Relaxed structures from a DFT study of interstitial Si in Si3N4 (P63/m)

They can include metastable forms, forms that only their symmetry keeps from distorting, and reference structures, such as a clean host or a free molecule. Many lattices were held, and may come from another functional. Learned potentials proposed many of the starting structures, and made any amorphous part.

A supercell with the defect (96 N and 73 Si atoms, charge +1, net moment 1 μB), relaxed in HSE06:
169
Lattice="0 -13.173 0 11.4082 -6.5865 0 -3.8027 6.5865 11.6245" pbc="T T T"
Si -0.001 -0.006 0.003
N 8.629 -15.352 0.727
Si 5.415 -14.692 0.73
Si 10.016 -14.311 0.73
N 5.206 -12.97 0.727
N 1.373 -11.179 0.705
N 8.981 -11.197 0.727
Si 7.385 -10.517 0.73
Si -0.23 -10.436 0.745
N 4.811 -8.75 0.729
N 7.575 -8.797 0.729
N 0.002 -8.749 0.729
Si 9.15 -8.155 0.747
Si 1.604 -8.097 0.728
Si 6.209 -7.735 0.729
N 1.424 -6.378 0.728
N 8.997 -6.395 0.704
N 5.173 -4.631 0.728
Si 3.595 -3.928 0.728
N 1.038 -2.181 0.704
N 3.83 -2.214 0.729
Si 2.487 -1.17 0.746
N 10.381 -17.57 2.178
Si 7.822 -15.85 2.183
N 6.24 -15.143 2.183
N 2.411 -13.378 2.178
N 9.994 -13.371 2.183
Si 5.179 -12.022 2.183
Si 2.215 -11.649 2.183
Si 9.815 -11.647 2.183
N 3.8 -10.976 2.171
N 6.583 -11.006 2.183
Si 4.012 -9.259 2.182
N 2.424 -8.562 2.181
N 10.024 -8.572 2.178
N 6.204 -6.793 2.181
Si 1.384 -5.432 2.182
Si 8.982 -5.431 2.183
Si 6.013 -5.069 2.182
N 0.003 -4.388 2.17
N 2.781 -4.404 2.181
N 7.606 -4.395 2.17
Si 0.211 -2.679 2.183
N 8.628 -15.351 3.634
Si 5.397 -14.694 3.636
Si 10.027 -14.325 3.636
N 5.208 -12.97 3.634
N 1.369 -11.209 3.626
N 8.981 -11.198 3.634
Si -0.214 -10.495 3.639
Si 7.392 -10.5 3.636
N -0.001 -8.781 3.631
N 4.821 -8.762 3.632
N 7.605 -8.783 3.631
Si 1.591 -8.106 3.635
Si 9.195 -8.111 3.64
Si 6.224 -7.742 3.635
N 1.409 -6.38 3.632
N 9.022 -6.383 3.626
N 5.178 -4.616 3.632
Si 3.593 -3.911 3.635
N 1.016 -2.167 3.626
N 3.804 -2.195 3.631
Si 2.426 -1.154 3.64
Si 5.181 -12.019 5.085
Si 2.209 -11.652 5.085
N 3.8 -10.978 5.082
N 6.585 -10.999 5.088
Si 4.013 -9.261 5.086
N 2.426 -8.558 5.086
N -1.409 -6.789 5.088
N 6.198 -6.793 5.086
Si 1.381 -5.431 5.086
Si 8.986 -5.434 5.085
Si -1.591 -5.064 5.085
Si 6.014 -5.067 5.086
N 0.001 -4.389 5.082
N 2.784 -4.409 5.086
N 7.607 -4.393 5.082
Si 0.212 -2.674 5.085
Si 7.818 -2.677 5.085
N -1.373 -1.971 5.087
N 6.233 -1.972 5.088
N 2.394 -0.204 5.087
N -1.02 2.175 5.086
N 8.625 -15.348 6.538
N 5.212 -12.969 6.538
N 1.372 -11.202 6.537
N 8.979 -11.202 6.538
Si -0.213 -10.496 6.539
Si 7.393 -10.499 6.539
N -0.001 -8.78 6.543
N 4.822 -8.764 6.539
N 7.604 -8.784 6.542
Si 1.591 -8.106 6.538
Si 9.196 -8.109 6.54
Si -1.381 -7.739 6.539
Si 6.224 -7.742 6.538
N 1.408 -6.38 6.539
N 9.015 -6.384 6.537
N 5.179 -4.615 6.539
Si 3.593 -3.912 6.538
N 1.021 -2.174 6.537
N 3.805 -2.195 6.543
Si 5.396 -1.521 6.539
Si 2.424 -1.154 6.54
Si 5.179 -12.019 7.985
N 3.801 -10.978 7.993
N 6.589 -11.006 7.998
Si 4.012 -9.262 7.989
N 2.427 -8.557 7.992
N -1.418 -6.789 7.998
N 6.197 -6.793 7.992
Si 1.381 -5.43 7.989
Si -1.591 -5.062 7.985
Si 6.015 -5.067 7.989
N 0 -4.389 7.993
N 2.784 -4.41 7.992
N 7.607 -4.392 7.993
Si 0.213 -2.673 7.989
Si 7.819 -2.678 7.985
N -1.375 -1.975 7.991
N 6.237 -1.964 7.998
N 2.398 -0.203 7.991
Si -2.421 1.152 7.988
Si 2.208 1.521 7.989
N -1.023 2.178 7.991
Si 7.393 -10.494 9.442
N 4.825 -8.768 9.443
Si 1.593 -8.104 9.442
Si -1.377 -7.742 9.442
Si 6.222 -7.742 9.442
N 1.402 -6.381 9.443
N -2.42 -4.602 9.447
N 5.182 -4.61 9.443
Si 3.594 -3.914 9.442
N 1.023 -2.167 9.441
Si -2.21 -1.525 9.442
Si 5.391 -1.523 9.442
Si 2.426 -1.151 9.442
N -2.389 0.198 9.441
N 5.196 0.205 9.447
N 1.366 1.969 9.441
Si -0.216 2.677 9.442
N -2.775 4.396 9.447
N -0.001 -8.778 9.454
N 7.603 -8.784 9.454
N 3.806 -2.197 9.455
Si 5.12 -12.003 10.879
N 3.776 -10.959 10.896
N 6.566 -10.989 10.92
Si 4.011 -9.245 10.896
N 2.433 -8.543 10.896
N -1.392 -6.778 10.921
N 6.181 -6.795 10.896
Si 1.396 -5.438 10.896
Si 6.001 -5.077 10.896
Si -1.547 -5.018 10.88
N 0.03 -4.376 10.896
N 2.794 -4.423 10.896
N 7.603 -4.424 10.896
Si 0.22 -2.657 10.894
Si 7.835 -2.738 10.878
N -1.375 -1.976 10.897
N 6.234 -1.992 10.921
N 2.4 -0.203 10.897
Si -2.411 1.137 10.894
Si 2.191 1.519 10.894
N -1.024 2.179 10.897
